Relaxed structures from a DFT study of B on C's site at the Si core of the basal 90° Shockley partial in SiC (P63mc)

They can include metastable forms and reference structures, such as a clean host or a free molecule. Learned potentials proposed many of the starting structures, and made any amorphous part.

The defect in the dipole's cell (BC447Si448, charge +2, net moment 1 μB), relaxed in r2SCAN:
896
Lattice="19.5304 -20.1947 -1.4829 17.7455 20.1947 1.5496 0 0 12.3107" pbc="T T T"
C 7.007 -2.977 -0.084
Si 5.329 -2.253 -0.101
C 19.095 -17.969 -0.022
Si 20.9 -17.345 -0.027
C 20.98 -15.453 -0.006
C 15.689 -15.408 -0.001
Si 17.469 -14.79 0.001
Si 22.776 -14.831 -0.001
C 17.5 -12.901 0.018
C 22.813 -12.926 0.023
Si 15.741 -12.264 0.02
Si 21.042 -12.288 0.022
Si 26.388 -12.326 0.045
C 10.43 -10.407 0.026
C 15.737 -10.389 0.036
C 21.051 -10.393 0.039
C 26.397 -10.408 0.049
Si 13.965 -9.768 0.036
Si 19.273 -9.759 0.041
Si 24.616 -9.762 0.046
C 8.647 -7.946 0.005
Si 10.42 -7.349 0.038
C 31.799 -5.319 0.038
Si 6.932 -4.849 -0.032
Si 28.161 -4.63 0.024
C 33.7 -2.801 0.011
C 28.132 -2.685 -0.017
Si 31.92 -2.16 0.013
C 13.942 -7.893 0.052
C 19.25 -7.863 0.058
C 24.609 -7.845 0.058
C 29.97 -7.839 0.051
Si 15.697 -7.253 0.059
Si 21.022 -7.235 0.061
Si 26.391 -7.204 0.059
C 10.412 -5.503 0.062
C 15.646 -5.371 0.082
C 20.971 -5.341 0.078
C 26.37 -5.285 0.067
Si 12.139 -4.814 0.083
Si 17.394 -4.726 0.084
Si 22.739 -4.702 0.081
C 12.084 -2.93 0.129
C 17.283 -2.833 0.104
C 22.634 -2.802 0.102
Si 15.485 -2.217 0.118
Si 20.802 -2.192 0.102
Si 26.226 -2.122 0.086
C 15.265 -0.333 0.144
C 20.606 -0.305 0.117
Si 18.785 0.323 0.115
Si 24.058 0.367 0.15
Si 10.32 -2.405 0.156
C 25.855 -0.244 0.198
Si 13.433 0.279 0.193
C 9.898 -0.573 0.452
C 8.309 -0.558 1.101
C 4.43 -2.875 1.45
Si 7.888 -2.39 1.442
C 2.921 -0.319 1.419
B 29.036 -0.196 1.389
Si 4.755 0.291 1.369
C 4.934 2.181 1.433
Si 6.778 2.764 1.439
Si 18.248 -17.326 1.519
C 23.655 -15.475 1.534
C 18.327 -15.438 1.536
Si 14.844 -14.755 1.544
Si 20.113 -14.81 1.538
Si 7.765 -7.345 1.538
C 7.777 -5.491 1.521
Si 2.706 -2.214 1.456
Si 29.082 -2.153 1.542
Si 34.652 -2.186 1.54
C 34.857 -0.289 1.513
Si 36.675 0.336 1.515
Si 31.384 0.479 1.513
C 31.573 2.328 1.531
Si 33.369 2.91 1.533
Si 28.198 3.025 1.526
C 6.819 4.671 1.494
Si 29.956 5.471 1.55
Si 10.429 10.423 1.543
C 15.796 12.31 1.533
C 21.098 12.284 1.534
Si 17.582 12.931 1.53
Si 22.869 12.89 1.535
Si 12.236 12.965 1.533
C 17.636 14.826 1.511
C 22.905 14.765 1.512
Si 14.085 15.485 1.512
Si 19.429 15.452 1.504
C 19.542 17.35 1.475
Si 17.799 17.995 1.48
C 25.487 -12.953 1.576
C 14.859 -12.881 1.557
C 20.15 -12.913 1.558
Si 13.095 -12.255 1.558
Si 18.386 -12.277 1.56
Si 23.712 -12.303 1.567
C 13.089 -10.396 1.571
C 18.389 -10.391 1.577
C 23.723 -10.398 1.582
Si 11.314 -9.795 1.568
Si 16.615 -9.757 1.578
Si 21.941 -9.76 1.582
Si 27.289 -9.764 1.592
C 11.302 -7.938 1.577
C 16.589 -7.87 1.596
C 21.926 -7.855 1.597
C 27.291 -7.836 1.596
Si 13.054 -7.29 1.593
Si 18.353 -7.241 1.6
Si 23.704 -7.223 1.6
Si 29.075 -7.196 1.588
C 13.02 -5.419 1.618
C 18.298 -5.353 1.619
C 23.665 -5.318 1.615
C 29.078 -5.261 1.578
Si 9.54 -4.913 1.602
Si 14.753 -4.748 1.625
Si 20.055 -4.716 1.62
Si 25.445 -4.67 1.617
Si 30.901 -4.67 1.571
C 19.943 -2.822 1.638
C 25.368 -2.756 1.644
C 30.941 -2.744 1.551
Si 18.131 -2.202 1.643
Si 23.502 -2.171 1.645
C 10.514 2.084 1.647
C 15.949 2.201 1.643
C 21.269 2.227 1.631
C 26.492 2.34 1.605
Si 12.309 2.767 1.644
Si 17.709 2.837 1.63
Si 23 2.88 1.625
C 12.241 4.669 1.601
C 17.623 4.725 1.603
C 22.933 4.759 1.599
C 28.192 4.866 1.553
Si 8.628 5.28 1.56
Si 14.024 5.328 1.599
Si 19.384 5.366 1.598
Si 24.67 5.436 1.59
C 8.636 7.212 1.554
C 13.995 7.236 1.576
C 19.344 7.257 1.577
C 24.648 7.302 1.576
C 29.957 7.331 1.567
Si 12.206 7.857 1.568
Si 17.56 7.879 1.574
Si 22.871 7.898 1.575
Si 28.183 7.936 1.568
C 12.207 9.772 1.551
C 17.551 9.771 1.556
C 22.858 9.768 1.56
Si 15.776 10.405 1.551
Si 21.088 10.399 1.554
Si 26.397 10.389 1.565
C 9.556 -3.085 1.666
C 14.655 -2.856 1.655
Si 12.869 -2.258 1.678
C 17.937 -0.317 1.656
C 23.266 -0.286 1.687
Si 16.116 0.309 1.673
Si 21.443 0.337 1.662
Si 26.707 0.494 1.681
C 12.583 -0.376 1.76
Si 10.708 0.186 1.891
Si 7.491 0.206 2.748
C 5.615 -0.361 2.879
Si 6.932 -4.849 3.045
C 7.007 -2.977 2.994
Si 5.329 -2.253 2.976
C 32.205 -0.253 3.02
Si 2.066 0.321 2.967
Si 34.032 0.361 3.044
C 7.685 2.103 2.968
C 2.234 2.211 2.989
Si 4.054 2.823 2.98
Si 5.93 5.326 3.035
C 20.284 14.809 3.047
Si 22.066 15.424 3.042
Si 16.77 15.465 3.046
C 16.877 17.366 3.023
C 19.096 -17.969 3.056
Si 20.901 -17.345 3.051
C 20.981 -15.452 3.073
C 15.692 -15.415 3.078
Si 17.469 -14.793 3.079
Si 22.777 -14.831 3.077
C 17.5 -12.903 3.096
C 22.813 -12.926 3.101
Si 15.741 -12.264 3.099
Si 21.043 -12.288 3.1
Si 26.388 -12.325 3.123
C 10.429 -10.407 3.103
C 15.737 -10.389 3.114
C 21.051 -10.393 3.117
C 26.397 -10.407 3.128
Si 13.965 -9.768 3.114
Si 19.273 -9.759 3.119
Si 24.616 -9.761 3.124
C 8.647 -7.946 3.083
C 13.942 -7.893 3.13
C 19.25 -7.863 3.136
C 24.61 -7.844 3.136
C 29.97 -7.839 3.129
Si 10.419 -7.349 3.115
Si 15.697 -7.253 3.137
Si 21.022 -7.235 3.139
Si 26.392 -7.204 3.138
C 10.411 -5.503 3.139
C 26.375 -5.285 3.149
C 31.801 -5.319 3.108
Si 28.169 -4.636 3.132
C 33.71 -2.805 3.082
C 28.152 -2.696 3.129
Si 31.938 -2.159 3.07
Si 29.108 0.64 3.052
C 34.198 2.248 3.067
C 29.011 2.437 3.107
Si 9.547 2.689 3.138
Si 25.604 2.959 3.148
Si 30.793 2.996 3.092
C 9.53 4.622 3.117
C 14.942 4.708 3.143
C 20.285 4.736 3.14
C 25.566 4.819 3.12
C 30.815 4.844 3.095
Si 11.323 5.291 3.131
Si 16.714 5.352 3.138
Si 22.035 5.384 3.133
Si 27.309 5.48 3.096
C 11.312 7.214 3.109
C 16.675 7.251 3.116
C 22.001 7.267 3.115
C 27.3 7.333 3.103
Si 9.531 7.854 3.094
Si 14.886 7.869 3.112
Si 20.221 7.885 3.113
Si 25.523 7.921 3.11
C 9.536 9.778 3.082
C 14.883 9.77 3.093
C 20.208 9.768 3.096
C 25.512 9.777 3.105
Si 13.105 10.409 3.087
Si 18.438 10.404 3.091
Si 23.737 10.391 3.096
C 13.123 12.325 3.072
C 18.455 12.3 3.072
C 23.738 12.262 3.079
Si 14.916 12.942 3.068
Si 20.232 12.919 3.069
C 14.965 14.844 3.051
C 15.646 -5.371 3.159
C 20.97 -5.341 3.156
Si 12.138 -4.813 3.161
Si 17.394 -4.726 3.161
Si 22.738 -4.703 3.158
C 12.084 -2.93 3.207
C 17.283 -2.834 3.181
C 22.631 -2.805 3.178
Si 10.319 -2.405 3.233
Si 15.485 -2.217 3.195
Si 20.801 -2.193 3.178
Si 26.27 -2.121 3.186
C 15.265 -0.333 3.222
C 20.601 -0.307 3.192
Si 18.784 0.323 3.191
Si 24.123 0.381 3.21
C 13.253 2.17 3.195
C 18.62 2.214 3.171
C 23.903 2.259 3.162
Si 15.026 2.817 3.177
Si 20.367 2.852 3.163
C 26.047 -0.215 3.273
Si 13.433 0.279 3.271
C 9.897 -0.573 3.53
C 8.308 -0.558 4.179
Si 4.755 0.291 4.447
C 4.43 -2.875 4.527
Si 7.888 -2.39 4.519
Si 2.706 -2.214 4.533
C 2.922 -0.319 4.497
C 29.692 -0.22 4.519
C 4.935 2.181 4.511
Si 6.778 2.764 4.517
C 17.99 19.892 4.535
Si 18.25 -17.328 4.6
C 23.655 -15.475 4.611
C 18.327 -15.439 4.615
Si 14.84 -14.761 4.619
Si 20.113 -14.811 4.616
C 14.858 -12.885 4.634
C 20.15 -12.913 4.636
Si 13.095 -12.255 4.637
Si 18.386 -12.278 4.638
Si 23.712 -12.302 4.645
C 13.089 -10.396 4.65
Si 11.314 -9.795 4.645
Si 7.765 -7.344 4.615
C 7.777 -5.491 4.599
Si 30.921 -4.682 4.65
C 30.994 -2.772 4.628
Si 34.655 -2.188 4.616
Si 29.21 -2.101 4.605
C 34.854 -0.288 4.592
Si 36.675 0.336 4.593
Si 31.468 0.395 4.587
C 31.597 2.285 4.611
Si 33.376 2.898 4.614
C 6.819 4.671 4.572
C 28.183 4.895 4.637
Si 8.628 5.28 4.638
Si 29.953 5.479 4.637
C 8.636 7.212 4.632
C 24.65 7.299 4.649
C 29.957 7.337 4.646
Si 12.206 7.857 4.646
Si 28.181 7.937 4.645
C 12.207 9.772 4.628
C 17.551 9.771 4.633
C 22.858 9.767 4.637
Si 10.429 10.423 4.621
Si 15.776 10.405 4.628
Si 21.088 10.399 4.632
Si 26.397 10.39 4.643
C 15.796 12.31 4.61
C 21.098 12.284 4.612
Si 17.582 12.931 4.607
Si 22.869 12.89 4.612
Si 12.237 12.964 4.607
C 17.637 14.826 4.587
C 22.905 14.766 4.59
Si 14.088 15.482 4.587
Si 19.43 15.452 4.581
C 19.543 17.35 4.552
Si 17.8 17.995 4.556
C 25.487 -12.952 4.654
C 18.388 -10.391 4.654
C 23.723 -10.396 4.66
Si 16.615 -9.758 4.656
Si 21.942 -9.759 4.66
Si 27.29 -9.763 4.67
C 11.302 -7.937 4.655
C 16.589 -7.871 4.673
C 21.927 -7.854 4.675
C 27.294 -7.834 4.675
Si 13.054 -7.289 4.67
Si 18.353 -7.241 4.677
Si 23.705 -7.221 4.678
Si 29.08 -7.199 4.671
C 13.02 -5.419 4.696
C 18.297 -5.353 4.696
C 23.666 -5.317 4.693
C 29.094 -5.267 4.665
Si 9.54 -4.913 4.679
Si 14.753 -4.748 4.703
Si 20.055 -4.716 4.698
Si 25.444 -4.664 4.692
C 9.556 -3.084 4.744
C 14.655 -2.856 4.733
C 19.943 -2.822 4.715
C 25.362 -2.751 4.714
Si 18.131 -2.202 4.72
Si 23.501 -2.171 4.715
C 17.936 -0.316 4.732
C 23.286 -0.282 4.735
Si 21.448 0.339 4.721
C 10.514 2.084 4.725
C 15.948 2.201 4.72
C 21.271 2.227 4.702
C 26.448 2.398 4.705
Si 12.309 2.767 4.722
Si 17.709 2.837 4.706
Si 23.002 2.88 4.696
Si 28.166 3.068 4.652
C 12.241 4.669 4.679
C 17.622 4.725 4.68
C 22.934 4.759 4.673
Si 14.024 5.328 4.677
Si 19.384 5.366 4.674
Si 24.672 5.432 4.659
C 13.995 7.236 4.654
C 19.344 7.257 4.655
Si 17.56 7.879 4.652
Si 22.872 7.897 4.65
Si 12.869 -2.257 4.755
C 12.583 -0.376 4.837
Si 16.115 0.309 4.75
Si 26.671 0.562 4.916
Si 10.708 0.186 4.968
Si 7.491 0.206 5.826
Si 28.832 0.575 5.936
C 5.614 -0.361 5.957
Si 2.067 0.32 6.045
C 7.685 2.103 6.046
C 19.099 -17.97 6.135
Si 20.902 -17.345 6.129
Si 6.931 -4.849 6.123
C 7.007 -2.977 6.071
Si 5.328 -2.253 6.054
C 32.232 -0.269 6.129
Si 34.043 0.355 6.143
C 2.235 2.211 6.067
C 29.022 2.411 6.147
Si 4.055 2.823 6.058
Si 5.93 5.326 6.112
C 13.123 12.326 6.149
C 18.455 12.3 6.149
Si 14.917 12.941 6.145
Si 20.232 12.92 6.147
C 14.967 14.842 6.128
C 20.284 14.809 6.125
Si 22.066 15.424 6.12
Si 16.772 15.464 6.123
C 16.879 17.366 6.1
C 20.982 -15.452 6.15
C 15.688 -15.419 6.154
Si 17.467 -14.795 6.156
Si 22.777 -14.83 6.155
C 17.499 -12.904 6.173
C 22.813 -12.926 6.179
Si 15.74 -12.266 6.176
Si 21.042 -12.288 6.178
Si 26.388 -12.325 6.2
C 10.43 -10.405 6.181
C 15.737 -10.39 6.191
C 21.051 -10.393 6.195
C 26.397 -10.406 6.205
Si 13.965 -9.768 6.192
Si 19.273 -9.758 6.197
Si 24.618 -9.759 6.202
C 8.647 -7.946 6.16
C 13.942 -7.893 6.207
C 19.251 -7.862 6.213
C 24.614 -7.839 6.214
C 29.973 -7.841 6.209
Si 10.419 -7.349 6.193
Si 15.697 -7.252 6.215
Si 21.022 -7.234 6.216
Si 26.397 -7.196 6.215
C 10.411 -5.503 6.217
C 15.646 -5.371 6.237
C 20.971 -5.34 6.233
C 26.381 -5.267 6.224
C 31.808 -5.322 6.192
Si 12.138 -4.813 6.238
Si 17.394 -4.725 6.239
Si 22.739 -4.7 6.235
Si 28.177 -4.607 6.193
C 33.725 -2.813 6.164
C 28.168 -2.615 6.166
Si 31.961 -2.167 6.159
C 18.619 2.214 6.247
C 34.204 2.243 6.15
C 23.878 2.26 6.246
Si 9.547 2.689 6.216
Si 20.367 2.852 6.238
Si 25.569 2.986 6.226
Si 30.779 2.967 6.151
C 9.53 4.622 6.195
C 14.942 4.708 6.221
C 20.285 4.736 6.216
C 25.552 4.838 6.207
C 30.816 4.83 6.166
Si 11.323 5.291 6.208
Si 16.714 5.352 6.215
Si 22.035 5.385 6.209
Si 27.3 5.489 6.18
C 11.312 7.214 6.187
C 16.675 7.251 6.194
C 22.001 7.268 6.192
C 27.297 7.34 6.185
Si 9.531 7.855 6.171
Si 14.887 7.869 6.189
Si 20.221 7.885 6.19
Si 25.519 7.924 6.187
C 9.537 9.778 6.16
C 14.883 9.771 6.17
C 20.208 9.768 6.173
C 25.511 9.779 6.181
Si 13.105 10.41 6.164
Si 18.438 10.404 6.169
Si 23.736 10.392 6.174
C 23.737 12.262 6.156
C 12.084 -2.93 6.285
C 17.283 -2.833 6.259
C 22.633 -2.799 6.253
Si 10.319 -2.405 6.311
Si 15.485 -2.217 6.272
Si 20.801 -2.191 6.253
Si 26.231 -2.104 6.258
C 15.265 -0.333 6.299
C 20.609 -0.304 6.262
Si 13.433 0.279 6.348
Si 18.786 0.324 6.264
Si 24.049 0.375 6.302
C 13.253 2.17 6.273
Si 15.026 2.817 6.255
C 25.856 -0.231 6.381
C 9.898 -0.573 6.608
C 8.308 -0.558 7.256
C 29.531 -0.195 7.519
Si 4.754 0.291 7.525
C 4.429 -2.874 7.606
Si 7.888 -2.39 7.597
Si 2.705 -2.214 7.612
C 2.919 -0.319 7.576
Si 31.405 0.407 7.637
C 4.934 2.181 7.589
Si 6.778 2.764 7.595
C 6.819 4.671 7.65
C 19.544 17.35 7.629
Si 17.801 17.994 7.634
C 17.993 19.892 7.613
Si 18.246 -17.329 7.675
C 23.655 -15.475 7.689
C 18.326 -15.44 7.691
Si 14.837 -14.765 7.695
Si 20.112 -14.811 7.693
C 25.487 -12.952 7.732
C 14.856 -12.888 7.712
C 20.15 -12.914 7.713
Si 13.094 -12.257 7.712
Si 18.385 -12.279 7.715
Si 23.712 -12.302 7.723
C 13.089 -10.396 7.726
C 18.388 -10.392 7.732
C 23.724 -10.396 7.737
Si 11.314 -9.795 7.723
Si 16.615 -9.758 7.733
Si 21.942 -9.759 7.737
Si 27.291 -9.762 7.747
C 11.302 -7.938 7.733
Si 7.765 -7.344 7.693
Si 13.054 -7.29 7.748
Si 29.079 -7.192 7.744
C 7.777 -5.491 7.676
C 29.089 -5.25 7.733
Si 30.917 -4.673 7.726
C 30.981 -2.757 7.703
Si 34.663 -2.19 7.698
Si 29.186 -2.084 7.68
C 34.873 -0.292 7.677
Si 36.681 0.334 7.675
C 31.58 2.284 7.683
Si 33.367 2.893 7.689
Si 28.173 3.036 7.691
C 28.18 4.875 7.707
Si 8.628 5.28 7.716
Si 24.661 5.445 7.74
Si 29.951 5.468 7.707
C 8.636 7.212 7.709
C 13.995 7.236 7.731
C 19.345 7.257 7.732
C 24.645 7.308 7.728
C 29.954 7.33 7.722
Si 12.206 7.856 7.723
Si 17.561 7.879 7.73
Si 22.868 7.901 7.729
Si 28.181 7.94 7.723
C 12.208 9.771 7.706
C 17.551 9.771 7.711
C 22.856 9.769 7.715
Si 10.43 10.423 7.699
Si 15.776 10.405 7.706
Si 21.087 10.4 7.709
Si 26.396 10.389 7.72
C 15.797 12.31 7.688
C 21.097 12.285 7.69
Si 17.582 12.931 7.685
Si 22.869 12.891 7.69
Si 12.24 12.962 7.688
C 17.637 14.826 7.665
C 22.904 14.766 7.668
Si 14.095 15.478 7.667
Si 19.43 15.452 7.659
C 16.589 -7.871 7.751
C 21.927 -7.854 7.752
C 27.294 -7.831 7.751
Si 18.353 -7.241 7.755
Si 23.705 -7.22 7.755
C 13.02 -5.419 7.773
C 18.297 -5.353 7.774
C 23.666 -5.315 7.77
Si 9.54 -4.913 7.757
Si 14.753 -4.748 7.781
Si 20.055 -4.715 7.775
Si 25.444 -4.663 7.771
C 9.556 -3.084 7.822
C 14.655 -2.856 7.81
C 19.943 -2.82 7.791
C 25.36 -2.754 7.796
Si 12.869 -2.258 7.833
Si 18.131 -2.201 7.797
Si 23.492 -2.169 7.798
C 17.938 -0.315 7.808
C 23.242 -0.282 7.833
Si 16.116 0.31 7.827
Si 21.428 0.339 7.811
C 10.514 2.084 7.803
C 15.949 2.202 7.797
C 21.26 2.228 7.783
C 26.441 2.388 7.77
Si 12.309 2.767 7.8
Si 17.71 2.837 7.784
Si 22.987 2.885 7.777
C 12.241 4.669 7.757
C 17.623 4.725 7.758
C 22.928 4.763 7.753
Si 14.025 5.328 7.754
Si 19.385 5.366 7.752
C 12.583 -0.376 7.915
Si 26.546 0.56 7.924
Si 10.708 0.186 8.046
Si 7.491 0.206 8.904
C 5.614 -0.361 9.035
C 7.007 -2.977 9.149
Si 5.328 -2.253 9.132
Si 2.065 0.32 9.127
Si 28.897 0.569 9.058
C 7.685 2.102 9.123
C 2.234 2.211 9.146
Si 4.054 2.823 9.137
C 19.091 -17.969 9.213
Si 20.898 -17.346 9.207
C 20.98 -15.453 9.228
C 15.687 -15.419 9.23
Si 17.466 -14.795 9.232
Si 22.776 -14.831 9.232
C 8.647 -7.946 9.238
Si 6.932 -4.849 9.201
C 33.719 -2.811 9.24
C 28.166 -2.627 9.243
Si 31.953 -2.161 9.234
C 32.213 -0.264 9.179
Si 34.026 0.354 9.204
C 34.199 2.242 9.224
C 28.997 2.398 9.221
Si 30.774 2.961 9.226
C 30.809 4.824 9.242
Si 5.93 5.326 9.19
Si 27.299 5.49 9.248
Si 9.531 7.854 9.249
C 9.536 9.778 9.238
C 14.884 9.77 9.248
Si 13.106 10.409 9.243
Si 18.437 10.404 9.247
C 13.125 12.324 9.228
C 18.454 12.301 9.227
C 23.737 12.263 9.234
Si 14.918 12.94 9.225
Si 20.231 12.92 9.225
C 14.969 14.84 9.208
C 20.283 14.809 9.203
Si 22.066 15.424 9.198
Si 16.774 15.463 9.202
C 16.884 17.363 9.18
C 17.499 -12.904 9.251
C 22.813 -12.926 9.256
Si 15.739 -12.266 9.252
Si 21.042 -12.288 9.255
Si 26.388 -12.325 9.277
C 10.429 -10.407 9.259
C 15.737 -10.39 9.268
C 21.051 -10.393 9.272
C 26.397 -10.406 9.282
Si 13.965 -9.769 9.268
Si 19.273 -9.759 9.274
Si 24.618 -9.759 9.279
C 13.942 -7.893 9.285
C 19.25 -7.863 9.29
C 24.613 -7.84 9.291
C 29.972 -7.839 9.283
Si 10.419 -7.349 9.271
Si 15.697 -7.253 9.292
Si 21.021 -7.234 9.294
Si 26.396 -7.198 9.293
C 10.411 -5.503 9.295
C 15.647 -5.371 9.315
C 20.969 -5.341 9.31
C 26.381 -5.272 9.301
C 31.805 -5.321 9.266
Si 12.138 -4.813 9.316
Si 17.394 -4.725 9.317
Si 22.736 -4.702 9.313
Si 28.176 -4.61 9.271
C 17.284 -2.833 9.337
C 22.626 -2.803 9.332
Si 20.796 -2.191 9.333
Si 26.244 -2.112 9.334
C 20.594 -0.305 9.347
Si 18.78 0.323 9.347
C 18.617 2.215 9.327
C 23.875 2.264 9.319
Si 9.547 2.689 9.294
Si 15.027 2.817 9.332
Si 20.364 2.853 9.32
Si 25.563 2.994 9.311
C 9.53 4.622 9.273
C 14.942 4.708 9.299
C 20.285 4.737 9.296
C 25.55 4.843 9.276
Si 11.323 5.291 9.286
Si 16.715 5.352 9.293
Si 22.034 5.386 9.29
C 11.312 7.215 9.264
C 16.676 7.25 9.271
C 22.001 7.268 9.272
C 27.296 7.341 9.257
Si 14.887 7.869 9.267
Si 20.221 7.885 9.269
Si 25.519 7.924 9.266
C 20.208 9.768 9.251
C 25.51 9.779 9.26
Si 23.736 10.392 9.252
C 12.084 -2.93 9.362
Si 10.319 -2.405 9.389
Si 15.485 -2.217 9.35
C 15.267 -0.332 9.377
Si 13.434 0.279 9.426
Si 24.048 0.384 9.375
C 13.253 2.17 9.351
C 25.907 -0.226 9.453
C 9.898 -0.573 9.685
C 8.308 -0.558 10.334
C 29.621 -0.221 10.567
Si 4.756 0.291 10.603
C 4.43 -2.875 10.683
Si 7.888 -2.39 10.675
Si 2.706 -2.214 10.689
C 2.922 -0.319 10.653
Si 31.402 0.395 10.704
C 4.935 2.181 10.666
Si 6.778 2.764 10.672
C 6.819 4.671 10.727
C 17.637 14.826 10.745
C 22.905 14.766 10.745
Si 14.092 15.48 10.744
Si 19.429 15.452 10.738
C 19.543 17.35 10.709
Si 17.799 17.994 10.715
C 17.989 19.892 10.698
Si 18.242 -17.328 10.754
C 23.654 -15.475 10.767
C 18.324 -15.439 10.769
Si 14.839 -14.758 10.771
Si 20.111 -14.811 10.77
C 25.487 -12.953 10.809
C 14.859 -12.883 10.789
C 20.15 -12.914 10.79
Si 13.095 -12.256 10.79
Si 18.385 -12.278 10.792
Si 23.712 -12.303 10.8
C 13.089 -10.396 10.804
C 18.388 -10.391 10.809
C 23.723 -10.397 10.814
Si 11.314 -9.795 10.801
Si 16.615 -9.758 10.81
Si 21.941 -9.76 10.814
Si 27.29 -9.763 10.824
C 11.302 -7.938 10.81
C 16.589 -7.871 10.828
C 21.926 -7.855 10.829
C 27.293 -7.834 10.829
Si 7.765 -7.345 10.771
Si 13.054 -7.29 10.825
Si 18.352 -7.241 10.832
Si 23.703 -7.223 10.833
Si 29.078 -7.198 10.819
C 7.777 -5.491 10.754
C 23.662 -5.319 10.847
C 29.089 -5.265 10.806
Si 9.54 -4.913 10.835
Si 25.44 -4.67 10.845
Si 30.916 -4.679 10.804
C 30.981 -2.769 10.781
Si 34.647 -2.188 10.778
Si 29.192 -2.095 10.758
C 34.835 -0.288 10.76
Si 36.665 0.336 10.756
C 31.583 2.279 10.754
C 26.421 2.419 10.84
Si 33.363 2.893 10.762
Si 28.153 3.065 10.764
C 12.241 4.669 10.834
C 17.623 4.725 10.837
C 22.932 4.761 10.833
C 28.178 4.895 10.776
Si 8.628 5.28 10.793
Si 14.025 5.328 10.832
Si 19.384 5.366 10.831
Si 24.669 5.437 10.824
Si 29.95 5.474 10.782
C 8.636 7.212 10.787
C 13.995 7.236 10.809
C 19.344 7.257 10.811
C 24.649 7.302 10.809
C 29.956 7.334 10.798
Si 12.206 7.857 10.801
Si 17.561 7.879 10.808
Si 22.871 7.899 10.808
Si 28.181 7.936 10.8
C 12.208 9.772 10.784
C 17.551 9.771 10.789
C 22.858 9.768 10.793
Si 10.43 10.423 10.775
Si 15.776 10.405 10.785
Si 21.088 10.399 10.787
Si 26.396 10.389 10.798
C 15.797 12.31 10.767
C 21.098 12.285 10.767
Si 17.582 12.931 10.764
Si 22.869 12.891 10.768
Si 12.239 12.963 10.763
C 13.02 -5.419 10.851
C 18.297 -5.353 10.851
Si 14.753 -4.748 10.858
Si 20.055 -4.716 10.854
C 9.556 -3.085 10.899
C 14.655 -2.856 10.888
C 19.943 -2.821 10.872
C 25.35 -2.761 10.861
Si 12.869 -2.258 10.911
Si 18.131 -2.201 10.877
Si 23.491 -2.172 10.871
C 17.936 -0.316 10.89
C 23.252 -0.284 10.907
Si 16.116 0.31 10.907
Si 21.431 0.339 10.885
C 10.514 2.084 10.88
C 15.948 2.201 10.876
C 21.265 2.228 10.863
Si 12.309 2.767 10.877
Si 17.709 2.837 10.863
Si 22.995 2.882 10.862
C 12.583 -0.376 10.992
Si 26.601 0.577 11.02
Si 10.708 0.186 11.124
Si 7.491 0.206 11.981
Si 28.744 0.617 11.951
C 5.615 -0.361 12.113
Si 2.066 0.32 12.2
C 7.685 2.103 12.201
C 2.234 2.211 12.222
Si 4.054 2.823 12.213
C 32.137 -0.254 12.293
Si 34.003 0.362 12.301
C 34.188 2.246 12.305
C 29.015 2.431 12.26
Si 30.769 2.976 12.283
C 30.815 4.836 12.316
Si 5.93 5.326 12.268
Si 27.307 5.48 12.333
C 11.312 7.214 12.342
C 16.675 7.251 12.349
C 22.001 7.267 12.35
C 27.3 7.333 12.34
Si 9.531 7.855 12.326
Si 14.886 7.869 12.345
Si 20.222 7.885 12.347
Si 25.522 7.921 12.345
C 9.536 9.778 12.315
C 14.883 9.771 12.326
C 20.208 9.768 12.329
C 25.512 9.777 12.338
Si 13.104 10.41 12.321
Si 18.438 10.404 12.325
Si 23.737 10.391 12.33
C 13.123 12.326 12.306
C 18.455 12.3 12.305
C 23.738 12.262 12.312
Si 14.916 12.942 12.303
Si 20.232 12.919 12.303
C 14.965 14.844 12.288
C 20.284 14.809 12.281
Si 22.066 15.424 12.276
Si 16.77 15.465 12.281
C 16.874 17.367 12.26
C 13.253 2.17 12.428
C 18.62 2.214 12.405
C 23.888 2.257 12.405
Si 9.547 2.689 12.371
Si 15.026 2.817 12.41
Si 20.367 2.851 12.399
Si 25.583 2.975 12.388
C 9.53 4.622 12.35
C 14.942 4.708 12.377
C 20.286 4.736 12.374
C 25.558 4.831 12.368
Si 11.323 5.291 12.364
Si 16.714 5.352 12.371
Si 22.035 5.385 12.369
C 17.991 19.892 13.769
